Relaxed surfaces of As2MoZn (R3m)

Miller indices refer to the conventional cell with roughly a = 3.4 Å, c = 21.6 Å. A slab's termination, or an adsorbate's site, needn't be the most stable one. Unless it was free, the lattice is the bulk crystal's, which may come from another functional.

A (01-12) slab (12 As, 6 Mo and 6 Zn atoms), relaxed in r2SCAN with the first 10 atoms held:
24
Lattice="3.4436 0 0 0 7.4353 0 0 0 30.4421" pbc="T T F"
As 1.722 0.732 11.657
Zn 0 1.987 13.037
Mo 1.722 6.048 13.132
As 0 4.28 13.674
As 0 7.37 14.531
Zn 1.722 1.19 15.911
Mo 0 5.25 16.006
As 1.722 3.483 16.547
As 1.722 6.572 17.405
Zn 0 0.392 18.785
As 0 6.562 7.748
As 0 2.269 8.034
Mo 1.722 0.511 8.943
Zn 0 4.482 8.859
Zn 1.722 2.739 10.027
Mo 0 6.609 10.484
As 1.722 4.82 10.97
Mo 1.722 4.462 18.899
As 0 2.668 19.319
As 0 5.892 20.298
Mo 0 3.69 21.576
Zn 1.722 6.433 22.13
As 1.722 2.011 22.253
As 1.722 4.269 23.469

A (01-12) slab (24 As, 12 Mo and 12 Zn atoms), relaxed in r2SCAN with the first 24 atoms held:
48
Lattice="3.4436 0 0 0 14.8706 0 0 0 31.8221" pbc="T T F"
As 1.722 0.732 11.657
As 1.722 8.167 11.657
Zn 0 1.987 13.037
Zn 0 9.423 13.037
Mo 1.722 6.048 13.132
Mo 1.722 13.483 13.132
As 0 4.28 13.674
As 0 11.715 13.674
As 0 7.37 14.531
As 0 14.805 14.531
Zn 1.722 1.19 15.911
Zn 1.722 8.625 15.911
Mo 0 5.25 16.006
Mo 0 12.685 16.006
As 1.722 3.483 16.547
As 1.722 10.918 16.547
As 1.722 6.572 17.405
As 1.722 14.008 17.405
Zn 0 0.392 18.785
Zn 0 7.828 18.785
Mo 1.722 4.453 18.88
Mo 1.722 11.888 18.88
As 0 2.685 19.421
As 0 10.12 19.421
As 0 6.666 7.807
As 0 9.692 7.753
As 0 2.196 8.076
As 0 13.581 8.055
Zn 0 4.485 8.837
Mo 1.722 0.366 8.899
Mo 1.722 8.113 8.953
Zn 1.722 10.679 9.293
Zn 1.722 2.675 10.019
Mo 0 6.633 10.483
Mo 0 14.005 10.586
As 1.722 4.823 10.955
As 1.722 12.215 10.993
As 0 13.371 20.192
As 0 5.658 20.357
Mo 0 11.37 21.61
Mo 0 3.347 21.776
Zn 1.722 13.921 22.025
As 1.722 1.594 22.244
As 1.722 9.79 22.421
Zn 0 5.763 22.909
Zn 1.722 7.475 23.264
As 1.722 3.808 23.621
As 1.722 11.945 23.576

A (01-18) slab (14 As, 7 Mo and 7 Zn atoms), relaxed in r2SCAN with the first 13 atoms held:
28
Lattice="3.4436 0 0 0 10.704 0 0 0 30.7069" pbc="T T F"
As 0 9.979 13.05
Zn 1.722 6.171 13.278
As 1.722 3.637 13.436
Mo 1.722 1.057 13.543
As 1.722 7.763 15.046
Zn 0 3.955 15.275
As 0 1.421 15.432
Mo 0 9.545 15.539
As 0 5.547 17.042
Zn 1.722 1.739 17.271
As 1.722 9.909 17.429
Mo 1.722 7.329 17.535
As 1.722 3.332 19.038
Zn 0 1.312 8.963
Zn 1.722 10.012 9.214
As 0 3.839 9.254
Zn 0 8.889 10.727
Mo 1.722 4.732 10.918
As 1.722 1.024 11.041
As 0 6.568 11.442
Mo 0 2.766 11.649
As 0 7.641 19.42
Zn 0 10.016 19.384
Mo 0 5.161 19.548
As 0 1.192 20.894
Mo 1.722 2.881 21.503
As 1.722 5.311 21.454
As 0 1.982 23.165

A (01-15) slab (24 As, 12 Mo and 12 Zn atoms), relaxed in r2SCAN with the first 20 atoms held:
48
Lattice="3.4436 0 0 0 17.4397 0 0 0 29.3537" pbc="T T F"
As 1.722 5.349 12.191
As 0 14.069 12.191
Mo 0 7.197 12.262
Mo 1.722 15.917 12.262
Zn 0 1.694 13.285
Zn 1.722 10.414 13.285
As 1.722 7.984 14.018
As 0 16.704 14.018
As 0 3.649 14.641
As 1.722 12.369 14.641
Mo 1.722 5.497 14.713
Mo 0 14.217 14.713
Zn 0 8.714 15.735
Zn 1.722 17.434 15.735
As 0 6.284 16.469
As 1.722 15.004 16.469
As 1.722 1.95 17.091
As 0 10.669 17.091
Mo 0 3.797 17.163
Mo 1.722 12.517 17.163
As 0 2.691 6.987
As 0 0.386 7.498
As 1.722 9.866 7.979
Mo 1.722 1.858 8.88
Zn 0 4.21 9.02
Zn 0 11.065 9.377
As 0 6.669 9.658
As 1.722 15.402 9.728
Zn 1.722 12.952 9.78
Mo 1.722 8.507 9.981
Mo 0 17.269 9.952
Zn 1.722 3.541 10.764
As 1.722 1.074 11.422
As 0 9.711 11.514
Zn 0 15.738 18.021
Zn 1.722 7.197 18.248
As 1.722 4.767 18.859
As 0 13.473 18.863
As 0 0.223 19.266
As 1.722 9.286 19.582
Mo 0 11.082 19.563
Mo 1.722 1.983 19.7
Zn 0 4.069 20.335
Zn 1.722 13.274 20.801
As 1.722 10.883 21.548
Mo 0 17.31 21.627
As 1.722 15.582 21.659
As 0 2.313 21.82

A (10-11) slab (30 As, 15 Mo and 15 Zn atoms), relaxed in r2SCAN with the first 18 atoms held:
60
Lattice="8.8882 0 0 -2.8844 8.4072 0 0 0 27.9218" pbc="T T F"
Zn -0.555 2.512 11.77
Zn 1.446 5.314 11.77
Zn 3.448 8.117 11.77
Mo 2.842 0.086 13.198
Mo 4.843 2.889 13.198
Mo 6.844 5.691 13.198
As 5.282 0.46 13.956
As 7.283 3.262 13.956
As 0.396 6.064 13.956
As 2.697 2.305 14.397
As 4.699 5.108 14.397
As -2.188 7.91 14.397
Zn 7.666 0.873 14.724
Zn 0.779 3.675 14.724
Zn 2.781 6.477 14.724
Mo 4.176 1.249 16.152
Mo 6.177 4.052 16.152
Mo -0.71 6.854 16.152
As -1.676 7.544 7.538
As 3.881 1.522 7.698
As 5.824 4.242 7.698
As 0.948 3.697 8.288
As 2.815 6.311 8.288
As 8.152 0.526 8.622
Zn 6.142 1.962 8.632
Zn -0.91 5.231 8.578
Zn 0.76 7.571 8.578
Mo 1.618 1.465 8.812
Mo 3.501 3.848 8.769
Mo 5.143 6.402 8.812
Mo -1.514 7.429 10.259
Mo 3.694 1.675 10.406
Mo 5.618 4.369 10.406
As 6.126 1.972 11.15
As -0.85 4.944 11.087
As 1.052 7.607 11.087
As 1.39 1.249 11.421
As 3.341 3.961 11.402
As 5.274 6.687 11.421
As 6.663 1.589 16.849
As -0.224 4.393 16.85
As 1.775 7.194 16.85
As 1.973 0.707 17.311
As 3.976 3.508 17.311
As 5.976 6.311 17.311
Zn 0.038 2.087 17.995
Zn 2.042 4.889 17.996
Zn 4.042 7.694 17.995
Mo 5.504 2.417 18.972
Mo -1.386 5.219 18.972
Mo 0.617 8.025 18.972
Zn 8.304 0.417 20.071
Zn 1.42 3.219 20.071
Zn 3.42 6.019 20.071
As 5.821 0.074 20.203
As 3.378 1.821 20.173
As 7.823 2.878 20.203
As 5.378 4.621 20.173
As 0.932 5.682 20.201
As -1.51 7.425 20.168

A (1 0 -1 10) slab (28 As, 14 Mo and 14 Zn atoms), relaxed in r2SCAN with the first 18 atoms held:
56
Lattice="6.8873 0 0 0 12.2537 0 0 0 26.7858" pbc="T T F"
As 1.722 2.052 11.477
As 5.165 2.052 11.477
Mo 0 0.282 12.232
Mo 3.444 0.282 12.232
As 0 10.012 12.334
As 3.444 10.012 12.334
Zn 1.722 6.201 12.521
Zn 5.165 6.201 12.521
As 0 4.472 13.22
As 3.444 4.472 13.22
Mo 1.722 2.702 13.976
Mo 5.165 2.702 13.976
As 1.722 0.178 14.078
As 5.165 0.178 14.078
Zn 0 8.621 14.265
Zn 3.444 8.621 14.265
As 1.722 6.891 14.964
As 5.165 6.891 14.964
Zn 0.185 11.139 7.409
As 4.654 5.884 7.939
As 5.18 9.564 7.929
Zn 5.933 1.147 7.956
As 1.57 9.158 7.954
Zn 4.972 3.411 8.323
As 0.066 5.074 8.646
Mo 6.622 7.603 8.823
Mo 3.635 7.916 8.856
Zn 3.449 1.964 9.649
As 3.384 11.784 9.706
As 6.86 11.869 9.838
Mo 1.688 10.097 10.43
Mo 5.149 10.113 10.44
As 1.7 7.532 10.507
Zn 6.873 3.776 10.732
As 5.137 7.664 10.776
Mo 3.452 5.159 15.748
As 3.456 2.593 15.838
Mo 6.879 5.166 15.753
As 6.875 2.599 15.854
Zn 1.729 11.447 16.31
Zn 5.155 11.355 16.252
As 0.046 9.382 16.451
As 3.401 9.37 16.454
Mo 5.171 7.796 17.486
As 5.168 5.268 17.57
Mo 1.72 7.8 17.58
Zn 3.71 1.003 17.728
Zn 6.604 1.014 17.737
As 1.717 5.236 17.661
Zn 1.722 2.815 17.88
Mo 3.897 10.457 18.566
Mo 6.43 10.458 18.566
As 1.717 12.02 18.763
As 3.495 8.131 19.408
As 6.836 8.138 19.413
As 5.16 0.203 19.593
